Relaxed structures: CaNi on amorphous ZrO2

The learned potential PET-MAD made the oxide and the electrode by melting and quenching. DFT then relaxed the atoms toward forces of 0.1 eV/Å.

A periodic stack of oxide and electrode (Ca23Ni22O84Zr42), relaxed in r2SCAN:
171
Lattice="10.5 0 0 0 10.5 0 0 0 24.8166" pbc="T T T"
Zr 4.902 5.923 0.027
Zr 4.461 9.307 0.09
O 6.02 10.497 0.066
O 8.837 0.845 0.207
O 6.896 5.341 0.219
Zr 3.55 2.257 0.335
Zr 1.181 6.32 0.577
Zr 9.552 9.36 0.878
Zr 10.33 2.395 1.077
O 8.219 7.676 1.064
O 3.484 0.241 1.212
Zr 7.02 1.151 1.342
O 0.727 4.266 1.315
O 5.425 2.679 1.482
O 0.438 0.368 1.565
O 8.236 2.894 1.731
O 0.346 7.837 1.719
O 5.261 8.172 1.705
O 5.019 5.516 2.034
Zr 6.995 4.479 2.062
O 7.975 9.909 2.164
O 2.807 2.621 2.286
O 2.304 6.048 2.505
Zr 2.059 0.013 2.731
Zr 7.161 8.079 2.699
O 2.777 8.646 2.754
O 7.842 5.974 3.106
Zr 4.091 7.085 3.101
O 6.056 0.917 3.224
O 0.155 2.543 3.232
Zr 1.555 4.138 3.301
Zr 4.574 2.495 3.432
Zr 1.123 7.543 3.761
O 6.21 3.801 3.88
O 0.205 5.618 3.9
O 0.706 9.578 4.101
O 3.214 0.87 4.208
O 5.684 7.651 4.237
O 3.483 4.137 4.337
O 8.31 8.124 4.43
O 8.872 0.688 4.505
Zr 8.963 6.119 4.898
O 2.862 7.203 4.897
Zr 6.906 0.751 5.049
Zr 9.962 2.362 5.186
O 8.786 4.027 5.152
O 5.12 2.14 5.473
O 1.276 3.319 5.451
O 10.452 7.543 5.548
Zr 9.628 9.548 5.599
Zr 6.714 3.837 5.834
Zr 6.637 8.262 6.028
Zr 3.805 0.503 6.088
O 7.262 5.948 6.166
O 5.562 10.069 6.223
Zr 3.175 3.81 6.316
O 7.658 2.11 6.467
O 10.312 0.822 6.66
Zr 3.059 7.526 6.904
O 2.683 9.561 6.929
O 5.147 4.164 7.138
O 8.301 8.764 7.102
O 2.572 5.463 7.211
O 4.973 7.522 7.236
O 3.158 1.959 7.372
Ca 1.436 0.647 8.379
Ca 6.107 5.846 8.356
Ca 8.627 1.816 8.465
Ca 4.774 2.512 9.144
Ca 1.263 5.103 9.07
Ca 8.892 8.251 9.251
Ni 9.036 4.67 9.642
Ni 7.12 3.702 10.401
Ca 1.658 8.32 10.559
Ni 7.529 5.988 10.785
Ni 10.374 10.381 10.849
Ni 2.562 3.064 10.95
Ni 9.813 6.346 11.068
Ni 1.973 0.833 11.358
Ca 10.277 2.726 11.355
Ni 4.176 1.633 11.748
Ca 4.671 4.89 11.785
Ca 7.737 0.424 11.921
Ni 6.276 2.611 12.17
Ca 1.369 5.446 12.839
Ca 6.583 7.682 13.025
Ca 3.602 9.638 12.979
Ni 0.377 0.513 13.107
Ca 8.125 4.592 13.165
Ca 10.054 8.355 13.354
Ni 5.348 1.105 13.732
Ca 2.499 2.361 13.861
Ni 5.421 3.46 14.172
Ni 7.483 1.911 14.328
Ni 9.869 2.434 14.343
Ni 3.326 7.028 14.281
Ni 5.272 5.761 14.503
Ni 6.945 10.117 14.572
Ni 9.182 0.282 14.746
Ni 9.386 6.205 15.195
Ni 0.224 4.329 15.259
Ni 1.264 6.543 15.278
Ni 7.119 6.485 15.589
Ca 1.738 9.518 16.049
Ca 4.977 8.368 16.269
Ca 7.276 3.932 16.365
Ca 3.573 4.953 16.446
Ca 5.209 1.339 16.466
Ca 8.613 8.616 16.617
O 3.763 10.193 17.19
Ca 9.981 1.516 17.303
Zr 10.394 5.531 17.484
O 5.28 3.452 17.601
O 4.548 6.603 17.784
O 10.232 7.528 18.077
O 8.294 5.178 18.312
O 6.974 8.52 18.318
O 1.093 10.447 18.255
O 10.441 3.443 18.421
Zr 6.638 6.558 18.375
O 1.821 5.492 18.559
O 8.168 1.794 18.886
O 2.782 2.285 18.947
Zr 3.05 0.183 18.98
O 2.581 8.515 19.341
Zr 0.456 8.766 19.383
O 5.123 1.044 19.5
Zr 4.866 3.086 19.504
Zr 3.433 6.658 19.46
O 9.154 9.704 19.622
Zr 7.144 10.309 19.555
Zr 8.635 3.572 19.675
Zr 1.538 3.747 19.735
O 6.625 4.051 20.132
O 5.45 6.697 20.087
O 3.501 4.587 20.207
O 10.335 4.608 20.673
O 5.552 9.357 20.658
O 2.898 0.411 21.116
O 0.366 8.266 21.404
O 4.952 2.719 21.642
O 3.284 6.818 21.621
O 7.342 0.471 21.721
O 8.521 3.051 21.664
Zr 8.96 9.326 21.712
Zr 4.868 0.539 21.764
O 1.86 3.145 21.754
Zr 5.473 7.706 21.896
O 7.548 7.847 22.021
O 10.226 0.589 22.232
Zr 6.604 3.915 22.296
Zr 3.194 4.688 22.36
O 8.112 5.358 22.596
O 5.222 5.43 22.681
Zr 1.693 0.975 22.792
Zr 10.035 4.636 22.751
O 4.327 9.187 22.842
Zr 1.874 7.871 22.896
Zr 8.506 1.541 23.076
O 1.51 5.538 23.123
O 3.802 1.183 23.476
O 6.864 2.562 23.735
O 1.758 9.691 23.679
O 9.139 8.842 23.81
O 9.79 3.069 23.947
Zr 8.013 6.968 23.958
O 5.87 7.563 24.013
O 9.868 6.108 24.252
O 3.717 4.196 24.35
O 1.595 2.029 24.585
O 3.181 7.182 24.737

A periodic stack of oxide and electrode (Ca23Ni22O84Zr42), relaxed in r2SCAN:
171
Lattice="10.5 0 0 0 10.5 0 0 0 25.1987" pbc="T T T"
O 5.378 9.685 0.03
Zr 6.72 0.841 0.064
Zr 1.638 3.039 0.059
Zr 6.603 5.318 0.113
O 2.786 1.349 0.184
O 7.825 9.591 0.233
Zr 9.089 3.037 0.741
O 0.238 1.843 0.935
O 0.167 4.539 0.936
O 2.588 6.511 0.925
Zr 1.495 8.451 1.326
O 10.23 7.027 1.543
O 5.523 1.498 1.633
O 2.965 3.501 1.582
O 5.391 4.999 1.731
Zr 8.657 8.426 1.664
O 10.418 9.659 1.66
O 8.127 1.393 1.809
O 7.947 4.541 1.763
O 3.098 9.996 1.998
Zr 3.488 1.517 2.226
Zr 3.397 5.384 2.416
Zr 10.126 0.924 2.8
O 7.529 7.073 2.812
Zr 10.082 5.239 2.939
O 5.723 9.547 3.089
O 1.906 8.121 3.244
O 1.632 1.534 3.281
O 8.345 9.6 3.342
Zr 6.746 0.878 3.391
Zr 6.655 4.901 3.419
O 1.62 5.136 3.467
O 4.281 7.009 3.469
Zr 3.818 9.004 3.666
O 4.384 1.315 4.098
O 4.544 4.625 4.17
O 6.522 2.913 4.292
O 8.541 4.716 4.301
O 8.735 1.429 4.4
Zr 6.81 8.258 4.377
O 10.322 6.772 4.528
O 0.251 10.327 4.6
O 6.563 6.19 5.091
Zr 1.104 8.297 5.197
O 2.739 9.756 5.243
Zr 1.931 1.24 5.288
O 2.465 3.257 5.283
O 6.886 10.353 5.29
Zr 1.382 4.979 5.511
O 5.026 8.34 5.504
Zr 4.565 2.992 5.582
Zr 4.463 6.29 5.556
Zr 9.015 10.097 5.71
O 8.283 8.089 5.792
Zr 7.97 2.6 5.928
Zr 8.873 6.018 5.89
O 2.458 6.877 5.881
Ca 5.062 10.382 6.648
O 3.454 1.489 6.747
O 6.122 2.319 6.789
O 4.659 4.697 6.811
O 0.065 8.97 6.787
O 8.14 4.331 7.021
O 8.641 1.021 7.092
O 0.039 5.802 7.077
Ca 6.209 3.988 8.395
Ca 9.905 4.141 8.565
Ca 0.753 7.705 8.634
Ca 2.282 1.8 8.762
Ca 8.873 0.41 9.345
Ca 7.906 6.909 10.312
Ca 4.338 9.159 10.404
Ni 7.95 2.847 10.583
Ni 1.158 4.092 10.622
Ni 1.052 10.372 10.678
Ni 10.301 2.226 10.944
Ca 3.505 5.725 11.108
Ni 0.366 6.318 11.198
Ni 10.085 8.584 11.154
Ni 9.363 4.503 11.341
Ni 2.083 1.9 11.506
Ni 1.888 8.224 11.48
Ni 6.842 4.689 11.557
Ca 4.974 2.28 11.651
Ni 2.836 10.297 12.287
Ni 5.784 6.707 12.507
Ca 7.165 9.417 12.658
Ni 3.913 8.261 12.981
Ca 1.324 3.926 13.157
Ca 0.305 0.28 13.253
Ca 8.067 2.59 13.275
Ca 8.377 6.094 13.631
Ni 5.721 4.539 13.69
Ni 4.784 10.423 13.723
Ni 3.088 1.615 13.823
Ni 3.959 6.034 13.817
Ca 1.426 7.435 14.225
Ni 5.335 2.267 14.359
Ni 2.66 9.867 14.681
Ni 6.706 0.494 14.923
Ca 5.151 7.997 15.442
Ni 1.688 1.379 15.653
Ca 3.636 4.006 15.829
Ca 8.892 9.736 16.167
Ca 0.109 4.043 16.256
Ca 4.361 0.549 16.565
Ca 7.034 2.796 16.689
Ni 1.492 9.713 16.779
O 4.8 8.93 17.651
O 3.369 4.226 18.106
O 8.318 8.874 18.222
Ca 0.568 1.399 18.262
O 5.533 2.159 18.415
O 0.6 4.144 18.428
O 1.283 7.119 18.38
Zr 2.861 8.619 18.606
O 8.246 3.192 18.691
Zr 6.405 9.101 18.898
Zr 10.216 8.434 19.011
Zr 2.191 5.496 19.207
Zr 3.83 2.774 19.417
O 9.148 6.363 19.42
Zr 9.55 4.425 19.642
O 2.296 1.405 19.731
O 3.631 6.838 19.654
O 10.036 0.086 19.813
O 6.467 7.456 20.048
O 6.869 0.165 20.145
Zr 6.783 2.684 20.079
O 4.54 9.291 20.305
O 5.391 4.101 20.446
O 1.433 8.84 20.358
O 2.773 3.951 20.787
O 0.979 5.832 20.894
O 4.924 1.903 21.135
O 7.924 4.499 21.148
Zr 1.552 0.191 21.163
Zr 8.059 6.642 21.232
O 9.349 8.346 21.199
O 10.309 3.356 21.253
Zr 4.714 7.349 21.346
Zr 8.81 10.476 21.465
O 7.971 1.899 21.625
Zr 5.397 0.036 21.786
Zr 0.648 7.502 22.238
Zr 1.363 4.281 22.252
O 3.113 0.234 22.398
O 0.011 0.295 22.426
O 2.614 7.72 22.369
Zr 4.617 3.701 22.467
O 4.122 5.71 22.533
O 6.606 6.958 22.543
O 9.55 6.033 22.638
O 7.219 9.801 22.695
Zr 8.768 3.398 22.792
O 4.82 8.78 22.93
O 2.817 3.355 23.456
O 5.308 1.149 23.652
O 1.447 5.761 23.712
O 0.123 3.337 23.776
O 5.934 4.057 23.872
Zr 3.279 6.889 24.154
O 0.142 7.92 24.169
Zr 6.565 8.362 24.159
O 8.089 2.067 24.343
Zr 3.692 10.411 24.342
O 8.457 4.604 24.48
Zr 9.971 6.088 24.764
O 2.658 8.741 24.846
O 5.241 6.826 24.874
O 7.945 7.014 25.187

A periodic stack of oxide and electrode (Ca23Ni22O84Zr42), relaxed in r2SCAN:
171
Lattice="10.5 0 0 0 10.5 0 0 0 24.8443" pbc="T T T"
Zr 4.244 4.191 0.07
Zr 7.691 9.648 0.121
O 1.983 8.349 0.249
Zr 7.514 2.257 0.275
O 5.936 5.403 0.348
O 9.239 3.601 0.441
O 2.927 5.609 0.606
O 0.817 1.191 0.894
O 9.724 8.96 1.01
O 3.284 0.21 1.133
O 6.148 0.493 1.111
O 8.683 0.774 1.091
O 0.575 6.372 1.381
Zr 6.118 7.133 1.444
O 4.733 8.562 1.598
O 1.212 3.593 1.698
O 8.278 5.903 1.7
Zr 2.526 1.952 2.062
O 7.148 3.215 2.117
O 7.307 8.754 2.126
Zr 2.494 9.013 2.119
O 4.031 3.574 2.163
Zr 9.621 7.399 2.321
Zr 10.198 0.131 2.373
Zr 2.014 5.297 2.527
Zr 9.083 4.078 2.569
O 2.763 7.166 2.929
Zr 5.676 9.932 2.967
O 1.733 0.281 3.144
O 4.258 1.234 3.33
O 9.847 2.316 3.317
O 5.802 6.473 3.315
O 0.482 8.654 3.321
Zr 5.608 2.776 3.382
O 0.04 5.312 3.587
O 6.715 1.058 3.923
O 3.936 9.285 4.041
O 2.07 2.409 4.296
O 8.068 4.674 4.321
O 9.428 0.022 4.406
O 8.967 7.375 4.418
O 2.974 5.244 4.468
O 6.606 8.986 4.679
Zr 3.557 7.214 4.83
Zr 2.894 0.423 4.94
Zr 6.967 6.835 4.87
Zr 0.179 2.11 5.108
O 5.47 3.613 5.189
Zr 0.026 8.799 5.421
Zr 7.685 10.48 5.439
Zr 9.764 5.326 5.507
O 1.028 0.334 5.833
O 2.103 8.295 5.769
Zr 3.088 3.748 5.914
O 5.237 6.989 5.933
O 0.939 3.961 5.969
O 3.67 1.675 6.266
O 9.206 3.219 6.268
Zr 7.175 3.553 6.41
O 7.779 5.77 6.56
O 10.435 6.952 6.558
O 8.942 9.403 6.731
O 7.101 1.406 6.789
Ca 1.887 7.103 7.882
Ca 5.444 6.054 7.983
O 6.315 3.818 8.115
Ca 4.921 1.756 8.162
Ca 0.365 3.566 8.217
Ni 3.029 4.498 8.238
Ca 8.833 7.336 8.348
Ca 8.228 0.372 8.629
Ca 1.758 0.145 9.746
Ni 6.645 8.805 9.813
Ni 1.197 5.447 9.978
Ni 2.56 3.263 10.191
Ni 4.266 9.372 10.304
Ni 3.565 5.373 10.353
Ca 6.275 3.941 10.454
Ni 5.073 7.16 10.451
Ni 2.694 7.53 10.483
Ni 0.346 7.669 10.605
Ni 6.068 0.433 10.723
Ni 3.975 1.502 10.731
Ni 9.403 5.743 10.742
Ni 7.362 6.964 11.293
Ca 9.921 2.956 11.361
Ca 8.672 9.715 11.932
Ni 5.98 8.872 12.021
Ni 4.25 10.411 12.415
Ca 1.254 5.668 12.537
Ni 9.42 7.257 12.543
Ca 1.878 9.024 12.777
Ca 4.776 6.476 12.999
Ca 2.656 2.303 13.075
Ca 6.175 1.369 13.653
Ni 7.374 7.93 13.708
Ca 8.241 5.212 13.828
Ni 5.277 9.108 14.21
Ni 3.594 0.179 14.656
Ni 1.345 0.178 14.931
Ca 9.613 1.572 15.124
Ni 7.321 9.759 15.33
Ca 9.602 8.36 15.739
Ca 2.076 4.814 15.997
Ca 2.636 8.485 16.217
Ni 5.266 10.271 16.241
Ca 6.071 7.396 16.419
Ca 2.7 1.538 17.093
O 1.508 6.45 17.386
O 3.437 4.336 17.905
O 4.199 7.667 17.949
O 2.399 9.949 18.089
O 10.076 8.497 18.241
O 6.657 3.475 18.304
Zr 4.498 9.77 18.431
O 4.555 1.523 18.621
O 0.776 1.709 18.645
Ca 7.185 1.136 18.666
Zr 3.035 6.275 18.787
O 9.622 4.659 18.968
Zr 0.077 6.573 19.006
Zr 0.601 10.142 19.023
Zr 4.801 3.429 19.145
Zr 7.658 5.06 19.114
Zr 8.152 8.398 19.492
O 6.272 9.544 19.505
Zr 0.276 3.171 19.905
O 1.912 7.69 19.924
O 9.103 10.377 19.851
O 6.822 6.744 19.976
O 1.454 5.014 20.095
O 4.133 5.424 20.298
O 3.844 10.046 20.623
O 9.597 7.363 20.7
O 6.374 4.2 20.752
O 9.314 2.438 20.927
O 1.298 10.269 20.896
O 6.861 1.258 21.043
O 4.038 2.853 21.026
O 1.596 2.728 21.415
Zr 2.82 1.069 21.595
Zr 5.705 6.153 21.585
O 7.701 9.063 21.623
Zr 5.768 9.836 21.615
Zr 2.695 4.536 21.731
O 4.744 7.953 21.725
Zr 2.544 8.426 21.68
Zr 8.872 0.703 21.878
Zr 6.017 2.755 22.246
O 4.744 1.04 22.511
O 2.651 6.514 22.497
O 7.475 6.252 22.561
Zr 9.1 7.736 22.588
O 0.772 8.181 22.847
O 4.603 4.588 22.874
O 2.648 10.251 23.198
O 0.009 1.369 23.259
O 1.411 4.485 23.434
O 7.541 1.014 23.486
O 7.422 3.677 23.463
O 9.278 9.618 23.482
O 9.809 6.223 23.833
O 5.811 9.542 23.765
Zr 1.365 6.544 24.203
Zr 7.993 5.418 24.393
Zr 0.762 9.923 24.396
Zr 4.606 0.484 24.509
O 5.461 2.468 24.503
Zr 0.689 2.847 24.467
O 2.84 2.547 24.696
O 7.537 7.606 24.668

A periodic stack of oxide and electrode (Ca23Ni22O84Zr42), relaxed in r2SCAN:
171
Lattice="10.5 0 0 0 10.5 0 0 0 24.4055" pbc="T T T"
Zr 7.83 4.923 0.001
O 8.659 2.911 0.054
Zr 4.388 6.216 0.061
Zr 6.846 1.474 0.161
Zr 3.998 9.995 0.294
O 8.697 6.832 0.789
O 0.005 1.299 0.916
O 2.924 5.218 0.937
O 0.364 3.877 1.078
O 4.024 8.138 1.174
O 10.355 9.211 1.321
O 2.666 0.497 1.481
O 5.193 0.879 1.465
O 5.488 5.943 1.835
O 0.509 6.644 1.789
O 7.532 8.824 1.866
O 7.742 1.496 2.05
O 7.998 4.362 1.994
Zr 9.399 2.723 2.156
Zr 1.575 4.936 2.341
Zr 9.299 7.882 2.608
Zr 0.995 10.471 2.567
Zr 3.842 1.853 2.892
Zr 4.427 7.398 3.098
O 2.266 3.146 3.185
Zr 6.959 10.469 3.218
Zr 6.591 4.939 3.319
O 10.367 1.317 3.576
O 4.957 3.692 3.692
O 10.317 4.05 3.725
O 2.832 6.093 3.707
O 0.619 8.837 3.777
O 5.54 8.929 3.81
O 8.195 6.519 3.853
O 2.8 0.678 4.116
O 5.415 1.157 4.055
O 8.474 9.229 4.104
O 5.541 6.309 4.567
O 7.582 3.881 4.8
Zr 0.881 2.697 4.986
Zr 1.943 7.761 5.021
Zr 3.991 4.859 5.282
Zr 4.418 10.03 5.279
Zr 9.188 5.267 5.352
Zr 7.099 8.019 5.429
O 0.305 6.449 5.5
Zr 8.998 0.193 5.563
Zr 6.497 2.181 5.566
O 2.518 3.561 5.927
O 0.181 1.238 6.197
O 2.752 9.143 6.18
O 3.112 6.372 6.327
O 10.256 3.855 6.388
O 5.282 3.935 6.541
O 5.511 8.619 6.539
O 5.019 1.008 6.629
O 7.924 6.373 6.602
O 8.374 9.116 6.749
O 7.955 1.527 6.806
Ca 1.41 5.21 7.331
Ca 3.778 2.528 7.678
Ca 3.756 7.939 7.901
Ca 6.616 10.303 7.908
Ca 9.92 2.351 8.113
Ca 6.173 5.183 8.341
Ca 8.998 7.636 8.37
Ni 2.087 3.052 9.793
Ni 3.341 4.974 9.776
Ni 0.847 5.007 9.895
Ni 2.099 6.987 10.142
Ca 2.648 0.303 10.345
Ni 5.767 0.913 10.294
Ni 4.547 6.864 10.268
Ni 4.329 2.729 10.369
Ni 6.806 7.425 10.366
Ni 7.495 9.639 10.478
Ni 5.226 9.181 10.598
Ni 0.402 3.012 11.257
Ca 8.91 5.246 11.336
Ca 8.504 1.562 11.715
Ca 10.329 8.517 11.871
Ca 5.44 4.765 12.031
Ni 2.723 2.683 12.076
Ca 1.857 5.231 12.368
Ca 3.579 8.022 12.617
Ca 5.072 1.159 12.838
Ca 7.114 8.668 13.026
Ni 10.427 3.486 13.481
Ni 8.167 3.696 13.789
Ni 9.811 5.665 13.936
Ca 1.489 1.18 13.962
Ni 9.226 0.152 14.072
Ni 3.613 3.502 14.144
Ni 7.312 1.526 14.353
Ni 5.92 3.514 14.533
Ni 4.445 5.679 14.602
Ca 7.358 5.76 15.398
Ni 7.615 9.993 15.6
Ca 1.749 5.306 15.682
Ca 10.123 8.642 15.733
Ca 4.825 8.255 16.044
Ca 9.252 2.34 16.069
Ca 5.097 1.472 16.287
Ni 4.683 4.627 16.615
O 7.841 5.402 17.645
O 7.584 2.05 17.717
O 0.584 2.451 17.727
O 0.534 9.238 17.824
O 0.774 5.911 17.938
O 3.019 7.874 17.939
O 5.53 10.371 17.912
O 4.962 3.076 17.958
Zr 7.579 10.416 17.968
O 2.973 0.72 18.075
O 5.394 7.742 18.195
Zr 6.879 3.719 18.471
Zr 4.032 6.082 18.508
Zr 0.914 0.605 18.684
Zr 7.169 6.951 18.672
Zr 0.58 4.136 18.867
O 8.271 8.62 18.937
Zr 1.171 7.738 18.979
Zr 4.094 9.448 19.011
O 9.439 0.685 19.218
Zr 3.603 2.326 19.206
O 2.683 4.296 19.228
O 9.051 3.857 19.508
O 5.689 5.72 19.819
O 2.174 9.382 20.066
O 1.714 1.835 20.202
O 6.689 2.936 20.367
O 2.755 6.715 20.385
O 7.148 10.487 20.358
O 4.311 0.75 20.45
O 7.99 6.668 20.67
O 0.062 7.909 20.652
O 4.867 8.62 20.718
Zr 8.417 1.636 20.777
O 0.59 4.917 20.771
Zr 8.768 8.828 20.965
O 3.888 3.204 21.125
Zr 9.083 4.936 21.292
Zr 2.557 4.905 21.497
Zr 5.891 6.777 21.733
O 9.429 0.039 21.826
Zr 5.66 10.316 21.817
O 9.491 2.932 21.948
Zr 2.54 8.226 21.933
Zr 2.775 1.56 22.076
O 6.984 8.584 22.131
Zr 5.686 3.305 22.228
O 7.244 4.768 22.289
O 6.971 1.525 22.439
O 4.543 5.181 22.554
O 3.382 10.076 22.705
O 1.945 3.437 22.812
O 1.834 6.359 22.876
O 4.245 7.641 22.941
O 1.045 1.099 23.034
O 4.572 1.693 23.127
O 9.327 8.237 23.184
O 9.703 5.261 23.313
O 1.285 8.73 23.533
Zr 0.154 2.882 23.69
O 6.464 6.619 23.841
Zr 10.243 10.206 23.794
O 5.872 9.928 23.931
Zr 0.233 6.968 24.146
O 6.185 3.511 24.297
Zr 7.55 8.46 24.271
O 8.284 10.444 24.253

A periodic stack of oxide and electrode (Ca23Ni22O84Zr42), relaxed in r2SCAN:
171
Lattice="10.5 0 0 0 10.5 0 0 0 24.125" pbc="T T T"
Zr 2.12 2.466 0.04
Zr 2.267 7.895 0.112
Zr 9.79 0.338 0.364
Zr 7.541 2.918 0.664
O 3.433 3.964 0.651
Zr 9.925 5.607 0.665
O 0.975 9.444 0.803
O 6.24 9.83 0.872
O 3.387 1.117 1.023
O 0.885 3.952 1.118
O 3.715 6.468 1.082
O 1.112 6.583 1.184
O 3.459 8.998 1.311
O 6.299 7.124 1.396
O 0.802 1.451 1.468
O 6.026 4.38 1.694
O 8.803 9.434 1.695
O 6.146 1.768 1.756
O 8.794 4.24 1.791
O 8.722 1.509 1.874
Zr 2.395 5.089 2.112
O 9.117 6.747 2.192
Zr 2.19 10.45 2.256
Zr 7.258 0.076 2.543
Zr 4.608 7.824 2.593
Zr 7.342 5.868 2.739
Zr 10.335 2.785 2.82
Zr 5.47 3.048 3.315
Zr 9.526 8.37 3.393
O 3.628 4.149 3.478
O 0.78 4.471 3.611
O 3.013 6.757 3.623
O 5.979 9.141 3.552
O 4.104 1.538 3.726
O 0.729 9.653 3.69
O 5.565 6.437 3.841
O 3.339 9.488 3.777
O 1.538 1.748 3.853
O 7.196 4.166 4.033
O 6.529 1.282 4.225
O 7.982 7.188 4.335
O 8.521 9.924 4.272
O 9.461 1.997 4.541
O 0.331 7.222 4.577
Zr 4.847 10.472 4.898
Zr 2.134 8.201 5.104
Zr 2.98 2.547 5.213
Zr 4.031 5.616 5.212
Zr 0.452 0.661 5.3
O 5.022 3.671 5.44
Zr 0.489 5.395 5.467
Zr 6.489 7.896 5.502
Zr 7.893 0.903 5.76
O 4.423 8.315 5.758
O 2.42 4.355 5.934
Zr 7.099 4.379 6.021
O 9.105 4.934 6.228
O 6.513 9.939 6.188
O 3.989 1.088 6.299
O 1.47 9.667 6.335
O 5.862 6.052 6.357
O 1.449 1.91 6.557
O 9.538 0.4 6.82
O 7.282 2.542 6.829
Ni 1.929 6.601 7.118
Ca 10.369 8.897 7.836
Ca 2.813 0.275 8.032
Ca 4.342 7.468 8.213
Ca 9.33 5.602 8.394
Ca 2.616 4.161 8.469
Ca 10.191 1.952 8.558
Ca 6.285 2.505 8.966
Ni 1.375 6.63 9.327
Ca 7.06 9.467 9.674
Ni 1.457 8.888 10.028
Ni 3.828 1.572 10.401
Ni 8.769 3.704 10.396
Ni 9.871 10.312 10.396
Ni 1.62 0.709 10.485
Ni 0.388 4.695 10.538
Ni 8.135 1.399 10.624
Ni 1.934 2.962 10.819
Ni 4.597 9.872 10.8
Ca 6.717 5.765 10.856
Ca 9.885 7.437 11.337
Ni 5.908 1.223 11.546
Ca 3.061 7.835 11.852
Ni 7.306 3.092 12.113
Ca 4.399 3.725 12.077
Ni 6.065 8.243 12.111
Ni 0.784 9.777 12.145
Ca 10.22 2.042 12.244
Ni 8.963 4.87 12.436
Ca 8.212 9.853 13.087
Ca 3.037 0.739 13.165
Ca 1.24 4.865 13.249
Ni 5.45 10.166 13.216
Ni 7.505 6.688 13.303
Ni 6.465 4.658 13.744
Ni 6.006 2.095 13.783
Ni 9.73 6.59 13.918
Ni 0.348 8.592 13.976
Ca 5.163 7.462 14.687
Ca 8.485 3.763 15.063
Ca 4.562 3.819 15.789
Ca 6.339 0.352 16.023
Ca 1.401 7.338 16.05
Ca 0.505 0.302 16.149
Ca 8.407 7.427 16.094
O 2.478 0.822 17.344
O 3.388 7.618 17.291
O 10.109 6.91 17.485
O 0.001 1.896 17.735
O 1.934 4.44 17.711
O 1.088 9.149 17.756
O 7.459 1.304 17.857
O 5.002 4.9 17.869
O 8.691 4.295 17.995
O 7.138 6.862 17.971
O 5.122 10.121 18.001
Zr 3.122 9.515 18.117
Zr 1.907 2.423 18.442
Zr 0.165 5.175 18.494
Zr 6.848 5.049 18.705
Zr 3.525 6.043 18.695
Zr 6.584 8.631 18.728
Zr 8.872 2.345 18.82
O 3.913 2.337 19.031
Zr 0.013 8.13 19.11
O 8.622 8.884 19.144
Zr 5.757 1.322 19.182
O 1.626 6.73 19.377
O 6.882 3.065 19.558
O 4.737 7.398 19.725
O 0.234 3.641 19.896
O 3.079 9.514 20.138
O 6.697 10.242 20.147
O 3.006 4.666 20.238
O 9.841 6.324 20.305
O 1.776 1.655 20.391
O 9.136 1.304 20.608
O 6.797 5.414 20.67
O 0.135 9.343 20.901
O 5.316 1.879 21.078
Zr 3.509 2.867 21.141
Zr 8.495 9.818 21.085
Zr 1.27 5.4 21.185
O 8.616 3.851 21.48
Zr 1.776 10.442 21.527
O 7.68 7.976 21.648
Zr 6.602 3.407 21.695
Zr 4.213 8.066 21.661
Zr 10.26 2.728 21.808
Zr 8.47 6.006 21.846
O 4.737 4.143 22.323
O 1.75 3.519 22.382
O 2.635 6.799 22.361
O 5.396 9.517 22.614
O 3.33 1.423 22.67
O 10.344 5.391 22.794
O 2.795 9.245 22.761
O 0.667 0.993 22.921
O 5.419 6.98 22.983
O 8.488 9.94 23.145
O 6.403 1.968 23.32
O 7.066 4.567 23.444
O 9.164 2.308 23.645
Zr 6.987 8.303 23.721
O 8.488 6.833 23.775
Zr 5.01 0.609 23.855
Zr 5.076 5.221 24.064
